Relaxed structures from a DFT study of W on Co's site at the basal ⟨a⟩ edge dislocation in Co (P63/mmc)

They can include metastable forms and reference structures, such as a clean host or a free molecule. Learned potentials proposed many of the starting structures, and made any amorphous part.

The defect in the dipole's cell (Co743W, net moment 1229.8 μB), relaxed in RPBE with the first 504 atoms held:
744
Lattice="39.1538 0 0 0.0682 24.4975 2.1788 0 0 8.7151" pbc="T T T"
Co 9.427 5.296 0.511
Co 12.111 5.293 0.528
Co 4.012 5.225 0.642
Co 6.728 5.303 0.561
Co 14.832 5.261 0.603
Co 19.924 0.987 0.742
Co 1.569 1.085 0.725
Co 17.309 1.12 0.718
Co 4.181 1.202 0.7
Co 14.694 1.227 0.691
Co 6.795 1.272 0.68
Co 9.428 1.291 0.673
Co 12.07 1.279 0.676
Co 25.227 4.828 0.71
Co 27.77 4.785 0.712
Co 30.311 4.782 0.713
Co 32.853 4.818 0.712
Co 22.678 4.904 0.705
Co 35.397 4.888 0.71
Co 20.113 5.01 0.694
Co 37.952 4.985 0.704
Co 1.378 5.101 0.686
Co 17.511 5.135 0.667
Co 27.724 0.73 0.791
Co 25.126 0.775 0.777
Co 22.529 0.862 0.76
Co 5.88 9.446 0.857
Co 10.704 9.447 0.927
Co 8.297 9.457 0.914
Co 13.114 9.45 0.887
Co 8.098 3.301 1.234
Co 10.758 3.294 1.22
Co 2.815 3.167 1.345
Co 16.056 3.208 1.316
Co 5.452 3.277 1.287
Co 13.414 3.287 1.257
Co 29.032 2.748 1.447
Co 23.881 2.838 1.432
Co 26.457 2.773 1.443
Co 31.605 2.765 1.446
Co 34.178 2.823 1.438
Co 21.295 2.939 1.408
Co 36.756 2.914 1.421
Co 0.197 3.033 1.391
Co 18.688 3.068 1.37
Co 26.546 6.84 1.409
Co 29.05 6.818 1.407
Co 31.555 6.834 1.409
Co 24.046 6.899 1.417
Co 34.058 6.886 1.416
Co 21.556 6.989 1.432
Co 36.555 6.968 1.428
Co 39.034 7.077 1.449
Co 24.162 10.996 1.392
Co 21.711 11.099 1.433
Co 21.816 15.221 1.413
Co 19.091 7.109 1.463
Co 2.326 7.209 1.496
Co 16.668 7.256 1.538
Co 19.27 11.233 1.478
Co 16.831 11.371 1.524
Co 19.377 15.364 1.459
Co 16.923 15.485 1.489
Co 7.018 15.61 1.521
Co 9.498 15.634 1.53
Co 11.977 15.621 1.527
Co 14.454 15.571 1.511
Co 4.726 7.351 1.606
Co 4.603 11.448 1.552
Co 7.053 11.51 1.598
Co 9.497 11.519 1.625
Co 11.937 11.513 1.614
Co 14.385 11.471 1.573
Co 7.105 7.394 1.748
Co 14.284 7.38 1.679
Co 9.499 7.357 1.81
Co 11.901 7.366 1.789
Co 8.084 5.301 2.708
Co 10.768 5.293 2.689
Co 13.466 5.29 2.739
Co 2.685 5.163 2.847
Co 16.184 5.202 2.819
Co 5.364 5.279 2.782
Co 24.104 8.946 2.848
Co 26.58 8.887 2.831
Co 24.179 13.047 2.793
Co 21.736 13.16 2.842
Co 21.909 17.282 2.842
Co 23.828 0.813 2.948
Co 21.228 0.921 2.93
Co 0.264 1.021 2.915
Co 2.875 1.147 2.892
Co 18.617 1.054 2.909
Co 5.487 1.244 2.867
Co 16.001 1.18 2.883
Co 8.109 1.286 2.854
Co 10.75 1.288 2.852
Co 13.384 1.26 2.861
Co 26.499 4.802 2.89
Co 29.041 4.779 2.891
Co 31.582 4.795 2.891
Co 34.124 4.849 2.89
Co 23.953 4.862 2.887
Co 36.673 4.933 2.886
Co 0.084 5.042 2.875
Co 21.398 4.954 2.88
Co 18.818 5.07 2.862
Co 21.639 9.041 2.872
Co 19.189 9.169 2.905
Co 2.234 9.27 2.934
Co 19.297 13.301 2.887
Co 16.854 13.429 2.932
Co 19.474 17.422 2.902
Co 17 17.535 2.927
Co 14.507 17.618 2.94
Co 6.996 17.656 2.944
Co 9.501 17.681 2.947
Co 12.005 17.668 2.946
Co 17.234 21.588 2.938
Co 4.356 21.657 2.92
Co 6.929 21.723 2.91
Co 12.077 21.736 2.91
Co 14.652 21.68 2.919
Co 9.502 21.751 2.907
Co 26.424 0.747 2.964
Co 16.754 9.315 2.956
Co 4.665 9.403 2.997
Co 14.325 9.43 3.032
Co 4.591 13.5 2.958
Co 14.402 13.522 2.971
Co 7.047 13.562 2.987
Co 9.499 13.581 2.998
Co 11.949 13.57 2.994
Co 22.46 21.324 3.022
Co 19.834 21.465 2.972
Co 9.501 9.449 3.107
Co 7.091 9.462 3.068
Co 11.908 9.45 3.091
Co 6.774 3.299 3.437
Co 9.428 3.297 3.399
Co 12.088 3.293 3.412
Co 1.503 3.099 3.549
Co 17.375 3.14 3.523
Co 4.133 3.23 3.496
Co 14.736 3.26 3.465
Co 25.169 2.801 3.617
Co 27.744 2.755 3.625
Co 30.319 2.752 3.626
Co 32.892 2.789 3.622
Co 22.59 2.884 3.6
Co 35.466 2.864 3.609
Co 19.995 3.001 3.57
Co 38.051 2.971 3.586
Co 27.798 6.824 3.586
Co 30.302 6.821 3.586
Co 22.799 6.94 3.602
Co 25.295 6.865 3.591
Co 32.807 6.855 3.591
Co 35.308 6.923 3.6
Co 20.319 7.046 3.622
Co 37.798 7.02 3.615
Co 1.109 7.141 3.646
Co 22.936 11.042 3.591
Co 25.389 10.961 3.555
Co 20.49 11.164 3.634
Co 23.031 15.149 3.56
Co 20.598 15.294 3.617
Co 15.861 19.616 3.647
Co 5.689 19.667 3.643
Co 8.231 19.712 3.642
Co 10.772 19.718 3.642
Co 13.314 19.685 3.644
Co 21.213 23.411 3.63
Co 18.601 23.545 3.607
Co 3.012 23.633 3.595
Co 5.606 23.722 3.579
Co 13.402 23.739 3.573
Co 15.998 23.662 3.589
Co 8.2 23.768 3.565
Co 10.802 23.773 3.561
Co 17.873 7.18 3.671
Co 3.531 7.281 3.721
Co 18.051 11.304 3.68
Co 3.38 11.396 3.708
Co 15.61 11.429 3.727
Co 18.152 15.428 3.654
Co 15.69 15.533 3.68
Co 5.779 15.585 3.692
Co 8.258 15.627 3.706
Co 10.738 15.632 3.709
Co 13.216 15.601 3.699
Co 23.664 19.266 3.73
Co 21.01 19.397 3.677
Co 18.421 19.517 3.656
Co 23.829 23.294 3.657
Co 15.473 7.331 3.782
Co 5.828 11.487 3.755
Co 8.277 11.519 3.794
Co 10.717 11.517 3.803
Co 13.16 11.499 3.775
Co 5.916 7.396 3.861
Co 13.095 7.382 3.925
Co 8.299 7.373 3.97
Co 10.701 7.354 3.988
Co 6.728 5.302 4.919
Co 9.427 5.296 4.868
Co 12.111 5.294 4.886
Co 14.694 1.227 5.049
Co 6.795 1.272 5.037
Co 9.428 1.291 5.031
Co 12.07 1.279 5.034
Co 1.378 5.101 5.043
Co 17.511 5.135 5.024
Co 4.011 5.226 4.999
Co 14.831 5.261 4.96
Co 25.342 8.911 5.017
Co 27.82 8.871 5.004
Co 22.87 8.989 5.038
Co 22.956 13.097 4.997
Co 20.517 13.23 5.044
Co 23.109 17.205 4.966
Co 27.724 0.73 5.149
Co 25.126 0.775 5.135
Co 22.529 0.862 5.118
Co 19.924 0.987 5.099
Co 1.569 1.085 5.083
Co 17.309 1.12 5.075
Co 4.181 1.202 5.058
Co 25.227 4.828 5.067
Co 27.77 4.785 5.07
Co 30.311 4.782 5.07
Co 32.853 4.818 5.07
Co 22.678 4.904 5.063
Co 35.397 4.888 5.068
Co 20.113 5.01 5.052
Co 37.952 4.985 5.061
Co 20.412 9.102 5.065
Co 1.014 9.201 5.09
Co 17.97 9.241 5.106
Co 3.45 9.34 5.14
Co 18.077 13.368 5.088
Co 15.628 13.481 5.131
Co 20.697 17.355 5.057
Co 18.241 17.482 5.096
Co 5.744 17.63 5.119
Co 13.257 17.647 5.123
Co 15.755 17.58 5.113
Co 8.248 17.673 5.125
Co 10.753 17.679 5.126
Co 18.531 21.53 5.132
Co 15.941 21.639 5.106
Co 5.642 21.695 5.093
Co 8.215 21.742 5.087
Co 10.789 21.749 5.087
Co 13.364 21.713 5.092
Co 5.88 9.446 5.214
Co 15.539 9.382 5.171
Co 13.114 9.45 5.245
Co 5.819 13.536 5.153
Co 8.274 13.576 5.174
Co 10.724 13.579 5.176
Co 13.175 13.552 5.164
Co 23.78 21.263 5.231
Co 21.144 21.395 5.174
Co 10.704 9.447 5.285
Co 8.297 9.457 5.272
Co 5.452 3.278 5.645
Co 8.099 3.301 5.591
Co 10.759 3.294 5.577
Co 13.414 3.287 5.615
Co 0.197 3.033 5.748
Co 18.688 3.068 5.727
Co 2.815 3.167 5.703
Co 16.056 3.208 5.674
Co 24.162 10.996 5.749
Co 6.902 23.75 5.75
Co 9.5 23.775 5.739
Co 12.103 23.761 5.744
Co 29.031 2.748 5.805
Co 23.881 2.838 5.789
Co 26.457 2.773 5.801
Co 31.605 2.765 5.803
Co 34.178 2.823 5.795
Co 21.295 2.939 5.766
Co 36.756 2.914 5.778
Co 26.546 6.84 5.767
Co 29.05 6.818 5.765
Co 31.555 6.834 5.767
Co 24.046 6.899 5.774
Co 34.058 6.886 5.774
Co 21.556 6.989 5.789
Co 36.555 6.968 5.786
Co 19.091 7.109 5.82
Co 39.034 7.077 5.806
Co 21.711 11.099 5.791
Co 19.27 11.233 5.835
Co 21.816 15.221 5.771
Co 19.377 15.364 5.816
Co 16.923 15.485 5.847
Co 19.71 19.459 5.843
Co 17.138 19.57 5.829
Co 6.96 19.694 5.821
Co 9.501 19.72 5.82
Co 12.043 19.706 5.822
Co 14.587 19.655 5.824
Co 22.522 23.348 5.822
Co 25.137 23.254 5.847
Co 19.906 23.478 5.797
Co 17.298 23.608 5.777
Co 4.309 23.683 5.766
Co 14.7 23.706 5.76
Co 2.326 7.209 5.854
Co 16.668 7.256 5.895
Co 4.603 11.448 5.91
Co 16.831 11.371 5.882
Co 14.385 11.471 5.93
Co 7.018 15.61 5.879
Co 9.498 15.634 5.888
Co 11.977 15.621 5.884
Co 14.454 15.571 5.869
Co 22.325 19.331 5.877
Co 4.726 7.352 5.964
Co 14.284 7.38 6.036
Co 7.053 11.51 5.956
Co 9.497 11.519 5.982
Co 11.937 11.513 5.972
Co 7.105 7.393 6.106
Co 11.901 7.366 6.147
Co 9.498 7.357 6.167
Co 10.768 5.293 7.047
Co 5.364 5.28 7.14
Co 8.084 5.301 7.065
Co 13.467 5.29 7.097
Co 2.875 1.147 7.249
Co 5.487 1.244 7.225
Co 16.001 1.18 7.24
Co 8.109 1.286 7.211
Co 10.75 1.288 7.21
Co 13.385 1.26 7.218
Co 26.499 4.802 7.247
Co 29.041 4.779 7.249
Co 31.582 4.795 7.249
Co 34.124 4.849 7.248
Co 23.953 4.862 7.244
Co 36.673 4.933 7.244
Co 0.084 5.042 7.233
Co 21.398 4.954 7.237
Co 18.818 5.07 7.22
Co 2.685 5.163 7.205
Co 16.184 5.202 7.176
Co 24.104 8.946 7.205
Co 26.58 8.887 7.188
Co 21.639 9.041 7.229
Co 24.179 13.047 7.151
Co 21.736 13.16 7.199
Co 19.297 13.3 7.245
Co 21.909 17.282 7.2
Co 26.424 0.747 7.322
Co 23.828 0.813 7.305
Co 21.228 0.921 7.288
Co 0.264 1.021 7.273
Co 18.617 1.054 7.266
Co 19.189 9.169 7.262
Co 2.234 9.27 7.291
Co 16.754 9.314 7.314
Co 16.854 13.429 7.289
Co 4.591 13.5 7.315
Co 14.402 13.522 7.328
Co 7.047 13.562 7.345
Co 19.474 17.422 7.259
Co 17.001 17.535 7.285
Co 14.507 17.618 7.297
Co 6.996 17.656 7.302
Co 9.501 17.681 7.305
Co 12.005 17.668 7.304
Co 19.834 21.465 7.33
Co 17.234 21.588 7.296
Co 4.356 21.658 7.278
Co 6.929 21.723 7.268
Co 12.077 21.736 7.267
Co 14.652 21.68 7.276
Co 9.502 21.751 7.265
Co 4.665 9.403 7.354
Co 14.325 9.43 7.389
Co 7.091 9.461 7.426
Co 11.908 9.45 7.449
Co 9.499 13.581 7.356
Co 11.949 13.57 7.351
Co 22.461 21.324 7.38
Co 9.501 9.449 7.464
Co 6.773 3.299 7.794
Co 9.428 3.296 7.756
Co 12.088 3.293 7.769
Co 14.736 3.26 7.823
Co 19.995 3.001 7.927
Co 38.051 2.971 7.944
Co 1.503 3.099 7.906
Co 17.375 3.14 7.881
Co 4.133 3.23 7.853
Co 27.798 6.824 7.944
Co 30.302 6.821 7.944
Co 25.295 6.865 7.948
Co 32.807 6.855 7.948
Co 22.936 11.042 7.948
Co 25.389 10.961 7.912
Co 23.031 15.149 7.917
Co 5.605 23.722 7.937
Co 13.402 23.739 7.93
Co 15.998 23.662 7.947
Co 8.2 23.768 7.922
Co 10.802 23.773 7.919
Co 25.169 2.801 7.975
Co 27.744 2.755 7.982
Co 30.319 2.752 7.983
Co 32.892 2.789 7.979
Co 22.59 2.884 7.958
Co 35.466 2.864 7.967
Co 22.799 6.94 7.959
Co 35.308 6.923 7.958
Co 20.319 7.046 7.98
Co 37.798 7.02 7.973
Co 1.109 7.141 8.003
Co 17.873 7.18 8.028
Co 20.49 11.164 7.992
Co 18.051 11.304 8.037
Co 20.598 15.294 7.975
Co 18.152 15.428 8.011
Co 15.69 15.532 8.037
Co 5.779 15.585 8.049
Co 21.01 19.397 8.035
Co 18.421 19.517 8.013
Co 15.861 19.616 8.005
Co 5.689 19.667 8
Co 8.231 19.712 7.999
Co 10.772 19.718 8
Co 13.314 19.685 8.001
Co 23.829 23.294 8.014
Co 21.214 23.411 7.987
Co 18.601 23.545 7.965
Co 3.012 23.633 7.953
Co 3.531 7.281 8.078
Co 15.473 7.33 8.139
Co 3.38 11.396 8.066
Co 15.61 11.429 8.085
Co 5.828 11.487 8.112
Co 13.16 11.5 8.132
Co 8.258 15.627 8.063
Co 10.738 15.632 8.067
Co 13.216 15.601 8.056
Co 23.664 19.265 8.088
Co 5.916 7.397 8.218
Co 8.276 11.519 8.152
Co 10.717 11.517 8.16
Co 8.298 7.372 8.327
Co 10.701 7.354 8.346
Co 13.095 7.382 8.282
Co 23.109 17.205 9.323
Co 25.342 8.911 9.374
Co 27.82 8.871 9.362
Co 22.87 8.989 9.395
Co 20.412 9.102 9.423
Co 1.014 9.201 9.448
Co 22.956 13.097 9.354
Co 20.517 13.23 9.401
Co 18.077 13.368 9.446
Co 20.697 17.355 9.415
Co 5.642 21.695 9.45
Co 8.215 21.742 9.444
Co 10.789 21.749 9.444
Co 13.364 21.713 9.449
Co 17.97 9.241 9.464
Co 3.45 9.34 9.498
Co 15.539 9.382 9.529
Co 5.819 13.536 9.511
Co 15.628 13.481 9.489
Co 8.274 13.576 9.531
Co 10.724 13.579 9.534
Co 13.175 13.551 9.521
Co 18.241 17.482 9.453
Co 5.744 17.63 9.477
Co 13.257 17.647 9.48
Co 15.755 17.58 9.471
Co 8.248 17.673 9.482
Co 10.753 17.679 9.484
Co 21.144 21.395 9.532
Co 18.531 21.53 9.49
Co 15.941 21.639 9.463
Co 23.78 21.263 9.588
Co 17.298 23.608 10.134
Co 4.309 23.683 10.124
Co 6.902 23.75 10.108
Co 14.7 23.706 10.117
Co 9.5 23.776 10.097
Co 12.103 23.761 10.102
Co 22.325 19.33 10.234
Co 19.71 19.459 10.2
Co 17.138 19.57 10.187
Co 6.96 19.694 10.178
Co 9.501 19.72 10.178
Co 12.043 19.706 10.179
Co 14.587 19.655 10.181
Co 22.522 23.348 10.18
Co 25.137 23.254 10.204
Co 19.906 23.478 10.154
Co 38.118 0.959 0.745
Co 30.327 0.728 0.792
Co 32.924 0.763 0.778
Co 35.518 0.844 0.762
Co 24.244 15.088 1.343
Co 26.615 10.936 1.365
Co 29.065 10.917 1.357
Co 31.516 10.927 1.363
Co 33.972 10.979 1.389
Co 36.427 11.073 1.426
Co 36.33 15.201 1.411
Co 38.873 11.199 1.465
Co 2.159 11.332 1.507
Co 38.776 15.331 1.451
Co 2.075 15.454 1.481
Co 4.542 15.549 1.503
Co 29.032 17.145 2.549
Co 26.658 17.124 2.584
Co 31.4 17.1 2.591
Co 26.626 12.989 2.749
Co 29.065 12.977 2.731
Co 31.506 12.973 2.747
Co 24.29 17.137 2.714
W 33.845 17.15 2.715
Co 29.059 8.864 2.824
Co 31.539 8.879 2.831
Co 34.018 8.93 2.846
Co 33.962 13.04 2.791
Co 36.412 13.126 2.833
Co 36.293 17.257 2.846
Co 34.22 0.798 2.95
Co 36.817 0.899 2.933
Co 36.488 9.018 2.867
Co 38.945 9.135 2.893
Co 38.851 13.264 2.877
Co 2.14 13.395 2.918
Co 38.708 17.392 2.895
Co 2.012 17.506 2.921
Co 4.498 17.596 2.935
Co 1.779 21.56 2.938
Co 29.025 0.723 2.972
Co 31.626 0.74 2.964
Co 35.722 21.319 3.009
Co 38.339 21.441 2.968
Co 25.101 21.222 3.082
Co 27.756 21.204 3.129
Co 30.42 21.196 3.129
Co 33.073 21.216 3.077
Co 27.862 15.047 3.439
Co 30.265 15.038 3.437
Co 27.84 10.921 3.539
Co 30.289 10.917 3.538
Co 32.674 15.018 3.495
Co 25.454 15.052 3.485
Co 32.744 10.95 3.552
Co 35.2 11.022 3.584
Co 37.652 11.133 3.625
Co 35.141 15.106 3.567
Co 37.566 15.262 3.609
Co 0.853 15.394 3.648
Co 3.147 19.591 3.646
Co 36.962 23.39 3.634
Co 0.414 23.514 3.613
Co 0.941 11.265 3.665
Co 3.309 15.505 3.672
Co 34.546 19.306 3.742
Co 37.171 19.38 3.672
Co 0.594 19.49 3.654
Co 26.449 23.227 3.675
Co 29.089 23.207 3.68
Co 31.728 23.219 3.675
Co 34.349 23.281 3.656
Co 26.393 19.206 3.813
Co 29.085 19.203 3.844
Co 31.808 19.181 3.796
Co 27.858 17.139 4.736
Co 30.251 17.128 4.741
Co 25.48 17.112 4.817
Co 25.403 13.01 4.949
Co 27.848 12.981 4.915
Co 30.287 12.974 4.914
Co 32.623 17.071 4.876
Co 30.298 8.865 5.005
Co 32.778 8.9 5.016
Co 35.255 8.969 5.034
Co 32.735 12.989 4.953
Co 35.185 13.066 4.998
Co 37.628 13.198 5.034
Co 35.054 17.195 4.999
Co 37.47 17.328 5.045
Co 30.327 0.726 5.148
Co 32.924 0.764 5.136
Co 35.517 0.843 5.12
Co 38.117 0.958 5.104
Co 37.72 9.071 5.058
Co 0.916 13.332 5.077
Co 3.364 13.451 5.117
Co 0.77 17.452 5.091
Co 3.25 17.554 5.108
Co 0.482 21.501 5.132
Co 3.069 21.612 5.107
Co 34.388 21.262 5.239
Co 37.027 21.375 5.168
Co 26.424 21.207 5.288
Co 29.086 21.201 5.312
Co 31.747 21.191 5.282
Co 26.661 15.045 5.636
Co 29.067 15.047 5.611
Co 31.472 15.026 5.642
Co 26.614 10.936 5.723
Co 29.064 10.916 5.716
Co 31.515 10.925 5.721
Co 33.973 10.976 5.745
Co 24.243 15.087 5.701
Co 33.907 15.073 5.687
Co 36.429 11.07 5.782
Co 38.874 11.198 5.824
Co 36.341 15.198 5.759
Co 38.777 15.332 5.809
Co 2.076 15.453 5.84
Co 38.455 19.431 5.841
Co 1.87 19.542 5.828
Co 4.418 19.632 5.823
Co 33.034 23.242 5.845
Co 35.655 23.331 5.823
Co 38.266 23.45 5.803
Co 1.715 23.575 5.782
Co 2.16 11.332 5.865
Co 4.542 15.549 5.861
Co 33.153 19.203 5.94
Co 35.851 19.318 5.876
Co 27.767 23.213 5.857
Co 30.411 23.208 5.855
Co 25.027 19.219 5.951
Co 27.741 19.206 6.015
Co 30.432 19.196 6.005
Co 26.669 17.125 6.941
Co 29.062 17.143 6.907
Co 31.45 17.107 6.969
Co 26.628 12.989 7.107
Co 29.068 12.978 7.089
Co 31.508 12.975 7.109
Co 24.295 17.137 7.071
Co 33.847 17.117 7.072
Co 29.059 8.864 7.182
Co 31.538 8.879 7.188
Co 34.017 8.928 7.204
Co 36.489 9.018 7.224
Co 33.961 13.027 7.151
Co 36.41 13.13 7.191
Co 38.849 13.267 7.236
Co 36.259 17.256 7.175
Co 29.025 0.725 7.329
Co 31.625 0.74 7.321
Co 34.22 0.798 7.306
Co 36.817 0.899 7.29
Co 38.945 9.134 7.251
Co 2.139 13.396 7.275
Co 38.689 17.392 7.251
Co 2.006 17.506 7.278
Co 4.496 17.596 7.293
Co 38.332 21.434 7.328
Co 1.777 21.558 7.296
Co 25.101 21.222 7.439
Co 33.065 21.207 7.439
Co 35.714 21.308 7.376
Co 27.753 21.206 7.485
Co 30.412 21.201 7.477
Co 27.867 15.049 7.795
Co 30.272 15.041 7.801
Co 32.689 15.038 7.834
Co 25.456 15.053 7.843
Co 27.84 10.922 7.896
Co 30.289 10.918 7.897
Co 32.745 10.946 7.909
Co 35.2 11.02 7.941
Co 35.124 15.121 7.897
Co 37.651 11.133 7.983
Co 0.94 11.266 8.022
Co 37.553 15.265 7.968
Co 0.847 15.396 8.004
Co 3.307 15.505 8.03
Co 37.152 19.367 8.037
Co 0.588 19.487 8.011
Co 3.145 19.59 8.003
Co 26.449 23.228 8.032
Co 29.088 23.209 8.038
Co 31.726 23.221 8.031
Co 34.344 23.278 8.012
Co 36.96 23.386 7.992
Co 0.413 23.512 7.97
Co 34.509 19.253 8.067
Co 26.388 19.207 8.168
Co 29.078 19.206 8.199
Co 31.758 19.202 8.159
Co 27.86 17.141 9.089
Co 30.259 17.136 9.103
Co 32.637 17.104 9.147
Co 25.481 17.112 9.174
Co 25.404 13.011 9.306
Co 27.848 12.982 9.272
Co 30.287 12.98 9.274
Co 32.731 12.989 9.305
Co 35.191 13.066 9.347
Co 35.063 17.175 9.271
Co 30.298 8.866 9.362
Co 32.779 8.9 9.374
Co 35.254 8.97 9.392
Co 37.719 9.072 9.416
Co 37.629 13.204 9.394
Co 0.917 13.332 9.434
Co 37.471 17.325 9.407
Co 0.769 17.451 9.445
Co 3.364 13.452 9.474
Co 3.249 17.554 9.465
Co 37.024 21.364 9.529
Co 0.48 21.499 9.489
Co 3.068 21.611 9.464
Co 26.424 21.208 9.645
Co 31.727 21.216 9.639
Co 34.398 21.256 9.578
Co 29.081 21.205 9.67
Co 26.666 15.046 9.992
Co 29.073 15.049 9.969
Co 31.493 15.043 9.993
Co 33.907 15.048 10.025
Co 1.714 23.575 10.139
Co 35.819 19.298 10.237
Co 38.451 19.429 10.198
Co 1.868 19.541 10.185
Co 4.418 19.632 10.18
Co 27.765 23.215 10.215
Co 30.405 23.214 10.219
Co 33.039 23.244 10.202
Co 35.655 23.333 10.179
Co 38.263 23.448 10.158
Co 25.027 19.218 10.31
Co 33.121 19.263 10.261
Co 27.733 19.207 10.371
Co 30.417 19.207 10.372
